Relaxed structures: Pnnm FeAs2(010) on I4/m CsAgO(101)

4 cells of FeAs2(010) on 1 of CsAgO(101), with [10-2] along [1-1-1]; the film is strained by +3.4% and −3.5% in the plane and +0.6% along its normal. The learned potential PET-MAD placed the film on the substrate, for up to three pairs of terminations. DFT then relaxed up to 6 Å on each side of the interface, with the rest of the substrate held and the rest of the film rigid, and the same atoms of each slab alone.

The interface (16 Ag, 64 As, 16 Cs, 32 Fe and 16 O atoms), relaxed in r2SCAN+rVV10:
144
Lattice="7.7886 0 0 1.2137 7.6934 0 0 0 60.48" pbc="T T F"
Cs 6.077 3.4 7.321
O 6.687 5.649 8.557
Cs 2.63 2.259 9.037
Ag 6.675 7.599 9.109
Ag 8.553 5.32 9.277
O 5.441 1.873 9.75
O 2.617 4.971 10.07
Ag 7.285 1.523 10.606
Ag 2.596 6.918 10.728
Cs 5.315 4.619 11.032
O 1.355 1.166 11.416
Cs 4.095 0.885 12.557
Cs 1.469 3.879 12.639
O 4.195 3.571 13.732
Cs 0.264 0.233 14.196
Ag 6.075 3.278 14.485
Ag 4.185 5.477 14.479
O 7.956 2.992 15.24
O 4.181 7.381 15.229
Ag 7.952 4.896 15.99
Ag 6.062 7.094 15.985
Cs 2.871 2.446 16.274
O 7.942 6.801 16.738
Cs 6.846 1.827 17.866
Cs 2.863 6.471 17.859
O 1.768 1.497 18.987
Cs 6.839 5.852 19.451
Ag 3.648 1.204 19.74
Ag 1.757 3.402 19.735
O 5.528 0.917 20.495
O 1.754 5.306 20.485
Ag 5.525 2.821 21.245
Ag 3.634 5.02 21.24
Cs 0.444 0.371 21.529
O 5.514 4.727 21.993
Cs 8.238 4.43 23.109
Cs 5.632 7.426 23.164
O 8.337 7.119 24.303
Cs 4.439 3.745 24.716
Ag 7.098 1.36 24.979
Ag 2.433 6.839 25.044
O 7.109 3.301 25.61
O 4.314 6.55 25.811
Ag 1.143 2.976 26.431
Ag 3.08 0.785 26.524
Cs 7.047 6.034 26.819
O 3.023 2.717 27.097
Cs 3.354 5.21 28.19
As 1.663 0.542 30.433
As 3.919 2.425 30.443
As 6.182 4.374 30.447
As 8.399 6.304 30.462
Fe 3.797 0.308 31.473
Fe 6.053 2.226 31.471
Fe 8.306 4.148 31.474
Fe 2.757 6.084 31.479
As 0.486 1.906 32.16
As 2.736 3.83 32.156
As 4.982 5.756 32.158
As 7.229 7.684 32.171
As 3.248 0.948 33.554
As 5.501 2.872 33.551
As 7.753 4.793 33.556
As 2.212 6.718 33.562
Fe 5.573 5.064 34.348
Fe 1.071 1.218 34.35
Fe 3.324 3.143 34.35
Fe 7.822 6.989 34.351
As 6.687 1.482 35.188
As 1.151 3.404 35.19
As 3.402 5.325 35.19
As 5.65 7.25 35.189
As 1.659 0.536 36.512
As 3.91 2.46 36.512
As 6.16 4.383 36.512
As 8.411 6.307 36.512
Fe 3.839 0.254 37.346
Fe 6.09 2.177 37.346
Fe 8.341 4.1 37.346
Fe 2.803 6.024 37.346
As 0.491 1.9 38.178
As 2.742 3.823 38.178
As 4.992 5.747 38.178
As 7.243 7.67 38.178
As 3.26 0.939 39.504
As 5.51 2.862 39.504
As 7.761 4.786 39.504
As 2.223 6.709 39.504
Fe 1.073 1.216 40.338
Fe 3.323 3.14 40.338
Fe 5.574 5.063 40.338
Fe 7.825 6.986 40.338
As 6.677 1.498 41.173
As 1.139 3.421 41.173
As 3.39 5.345 41.173
As 5.64 7.268 41.173
As 1.659 0.536 42.498
As 3.91 2.46 42.498
As 6.16 4.383 42.498
As 8.411 6.307 42.498
Fe 3.839 0.254 43.332
Fe 6.09 2.177 43.332
Fe 8.341 4.1 43.332
Fe 2.803 6.024 43.332
As 0.491 1.9 44.164
As 2.742 3.823 44.164
As 4.992 5.747 44.164
As 7.243 7.67 44.164
As 3.26 0.939 45.49
As 5.51 2.862 45.49
As 7.761 4.786 45.49
As 2.223 6.709 45.49
Fe 1.073 1.216 46.324
Fe 3.323 3.14 46.324
Fe 5.574 5.063 46.324
Fe 7.825 6.986 46.324
As 6.677 1.498 47.159
As 1.139 3.421 47.159
As 3.39 5.345 47.159
As 5.64 7.268 47.159
As 1.667 0.525 48.467
As 3.918 2.448 48.467
As 6.168 4.372 48.467
As 8.419 6.295 48.467
Fe 3.84 0.259 49.299
Fe 6.09 2.182 49.299
Fe 8.341 4.106 49.299
Fe 2.803 6.029 49.299
As 0.484 1.909 50.11
As 2.735 3.832 50.11
As 4.986 5.756 50.11
As 7.236 7.679 50.11
As 3.243 0.963 51.471
As 5.493 2.886 51.471
As 7.744 4.809 51.471
As 2.206 6.733 51.471
Fe 1.03 1.271 52.187
Fe 3.281 3.194 52.187
Fe 5.531 5.117 52.187
Fe 7.782 7.041 52.187
As 6.67 1.508 53.18
As 1.132 3.431 53.18
As 3.382 5.355 53.18
As 5.633 7.278 53.18

The strained slab of Pnnm FeAs2(010) alone (64 As and 32 Fe atoms), relaxed in r2SCAN+rVV10:
96
Lattice="7.7886 0 0 1.2137 7.6934 0 0 0 35.84" pbc="T T F"
As 1.656 0.532 6.516
As 3.906 2.455 6.516
As 6.157 4.379 6.516
As 8.408 6.302 6.516
Fe 3.791 0.312 7.564
Fe 6.042 2.235 7.564
Fe 8.292 4.158 7.564
Fe 2.754 6.082 7.564
As 0.481 1.906 8.233
As 2.732 3.829 8.233
As 4.982 5.753 8.233
As 7.233 7.676 8.233
As 3.24 0.955 9.632
As 5.491 2.879 9.632
As 7.741 4.802 9.632
As 2.204 6.725 9.632
Fe 1.063 1.225 10.438
Fe 3.313 3.148 10.438
Fe 5.564 5.072 10.438
Fe 7.815 6.995 10.438
As 6.678 1.489 11.268
As 1.139 3.412 11.268
As 3.39 5.336 11.268
As 5.641 7.259 11.268
As 1.65 0.539 12.596
As 3.901 2.463 12.596
As 6.151 4.386 12.596
As 8.402 6.31 12.596
Fe 3.831 0.257 13.43
Fe 6.081 2.18 13.43
Fe 8.332 4.103 13.43
Fe 2.794 6.027 13.43
As 0.482 1.903 14.262
As 2.733 3.826 14.262
As 4.983 5.75 14.262
As 7.234 7.673 14.262
As 3.251 0.942 15.589
As 5.501 2.865 15.589
As 7.752 4.789 15.589
As 2.214 6.712 15.589
Fe 1.064 1.219 16.422
Fe 3.314 3.143 16.422
Fe 5.565 5.066 16.422
Fe 7.816 6.989 16.422
As 6.668 1.501 17.257
As 1.13 3.424 17.257
As 3.381 5.348 17.257
As 5.631 7.271 17.257
As 1.65 0.539 18.582
As 3.901 2.463 18.582
As 6.151 4.386 18.582
As 8.402 6.31 18.582
Fe 3.831 0.257 19.416
Fe 6.081 2.18 19.416
Fe 8.332 4.103 19.416
Fe 2.794 6.027 19.416
As 0.482 1.903 20.248
As 2.733 3.826 20.248
As 4.983 5.75 20.248
As 7.234 7.673 20.248
As 3.251 0.942 21.575
As 5.501 2.865 21.575
As 7.752 4.789 21.575
As 2.214 6.712 21.575
Fe 1.064 1.219 22.408
Fe 3.314 3.143 22.408
Fe 5.565 5.066 22.408
Fe 7.816 6.989 22.408
As 6.668 1.501 23.243
As 1.13 3.424 23.243
As 3.381 5.348 23.243
As 5.631 7.271 23.243
As 1.658 0.528 24.551
As 3.909 2.451 24.551
As 6.159 4.375 24.551
As 8.41 6.298 24.551
Fe 3.831 0.262 25.383
Fe 6.081 2.185 25.383
Fe 8.332 4.109 25.383
Fe 2.794 6.032 25.383
As 0.476 1.912 26.194
As 2.726 3.835 26.194
As 4.977 5.759 26.194
As 7.227 7.682 26.194
As 3.234 0.966 27.555
As 5.484 2.889 27.555
As 7.735 4.812 27.555
As 2.197 6.736 27.555
Fe 1.021 1.274 28.271
Fe 3.272 3.197 28.271
Fe 5.522 5.12 28.271
Fe 7.773 7.044 28.271
As 6.661 1.511 29.264
As 1.123 3.434 29.264
As 3.373 5.358 29.264
As 5.624 7.281 29.264

The interface (16 Ag, 64 As, 16 Cs, 32 Fe and 16 O atoms), relaxed in r2SCAN+rVV10:
144
Lattice="7.7886 0 0 1.2137 7.6934 0 0 0 60.48" pbc="T T F"
Cs 4.313 5.48 7.317
O 6.623 5.734 8.555
Cs 2.631 2.254 9.03
Ag 8.546 5.417 9.112
Ag 6.587 7.633 9.265
O 2.7 5.091 9.753
O 5.312 1.82 10.06
Ag 2.633 6.966 10.608
Ag 7.232 1.496 10.724
Cs 5.394 4.532 11.03
O 1.357 1.165 11.412
Cs 4.071 0.832 12.632
Cs 1.526 3.895 12.555
O 4.195 3.571 13.729
Cs 0.264 0.233 14.193
Ag 6.075 3.278 14.482
Ag 4.185 5.477 14.476
O 7.956 2.992 15.237
O 4.181 7.381 15.226
Ag 7.952 4.896 15.987
Ag 6.062 7.094 15.982
Cs 2.871 2.446 16.271
O 7.942 6.801 16.735
Cs 6.846 1.827 17.863
Cs 2.863 6.471 17.856
O 1.768 1.497 18.984
Cs 6.839 5.852 19.448
Ag 3.648 1.204 19.737
Ag 1.757 3.402 19.732
O 5.528 0.917 20.492
O 1.754 5.306 20.481
Ag 5.525 2.821 21.242
Ag 3.634 5.02 21.237
Cs 0.444 0.371 21.526
O 5.514 4.727 21.99
Cs 5.65 7.454 23.108
Cs 8.203 4.408 23.16
O 8.323 7.124 24.299
Cs 4.378 3.799 24.706
Ag 7.124 1.337 25.04
Ag 2.441 6.796 24.977
O 4.359 6.503 25.608
O 7.128 3.24 25.806
Ag 3.108 0.662 26.427
Ag 1.242 2.918 26.517
Cs 7.051 6.022 26.816
O 3.141 2.561 27.088
Cs 5.647 2.527 28.188
As 0.765 1.586 30.434
As 2.977 3.521 30.443
As 5.254 5.453 30.447
As 7.506 7.342 30.462
Fe 6.41 1.804 31.479
Fe 0.866 3.731 31.473
Fe 3.112 5.66 31.471
Fe 5.362 7.586 31.474
As 1.929 0.211 32.161
As 4.179 2.135 32.156
As 6.432 4.053 32.158
As 8.687 5.972 32.171
As 6.95 1.167 33.562
As 1.413 3.09 33.555
As 3.664 5.015 33.551
As 5.912 6.94 33.556
Fe 5.841 4.745 34.348
Fe 1.34 0.897 34.351
Fe 3.592 2.822 34.351
Fe 8.092 6.666 34.351
As 3.512 0.635 35.19
As 5.761 2.559 35.191
As 8.012 4.48 35.189
As 2.476 6.403 35.189
As 0.759 1.584 36.512
As 3.009 3.507 36.512
As 5.26 5.431 36.512
As 7.51 7.354 36.512
Fe 6.357 1.858 37.346
Fe 0.819 3.782 37.346
Fe 3.069 5.705 37.346
Fe 5.32 7.629 37.346
As 1.923 0.218 38.178
As 4.174 2.141 38.178
As 6.425 4.065 38.178
As 8.675 5.988 38.178
As 6.944 1.179 39.505
As 1.406 3.102 39.505
As 3.656 5.026 39.505
As 5.907 6.949 39.505
Fe 1.339 0.899 40.339
Fe 3.589 2.822 40.339
Fe 5.84 4.746 40.339
Fe 8.09 6.669 40.339
As 3.527 0.621 41.174
As 5.778 2.544 41.174
As 8.028 4.468 41.174
As 2.491 6.391 41.174
As 0.759 1.584 42.498
As 3.009 3.507 42.498
As 5.26 5.431 42.498
As 7.51 7.354 42.498
Fe 6.357 1.858 43.332
Fe 0.819 3.782 43.332
Fe 3.069 5.705 43.332
Fe 5.32 7.629 43.332
As 1.923 0.218 44.164
As 4.174 2.141 44.164
As 6.425 4.065 44.164
As 8.675 5.988 44.164
As 6.944 1.179 45.491
As 1.406 3.102 45.491
As 3.656 5.026 45.491
As 5.907 6.949 45.491
Fe 1.339 0.899 46.325
Fe 3.589 2.822 46.325
Fe 5.84 4.746 46.325
Fe 8.09 6.669 46.325
As 3.527 0.621 47.16
As 5.778 2.544 47.16
As 8.028 4.468 47.16
As 2.491 6.391 47.16
As 0.749 1.594 48.467
As 2.999 3.517 48.467
As 5.25 5.44 48.467
As 7.5 7.364 48.467
Fe 6.362 1.858 49.299
Fe 0.824 3.781 49.299
Fe 3.075 5.704 49.299
Fe 5.326 7.628 49.299
As 1.931 0.21 50.11
As 4.182 2.133 50.11
As 6.432 4.057 50.11
As 8.683 5.98 50.11
As 6.964 1.159 51.471
As 1.426 3.082 51.471
As 3.677 5.005 51.471
As 5.928 6.929 51.471
Fe 1.386 0.848 52.188
Fe 3.636 2.772 52.188
Fe 5.887 4.695 52.188
Fe 8.138 6.618 52.188
As 3.536 0.612 53.18
As 5.787 2.535 53.18
As 8.037 4.459 53.18
As 2.499 6.382 53.18
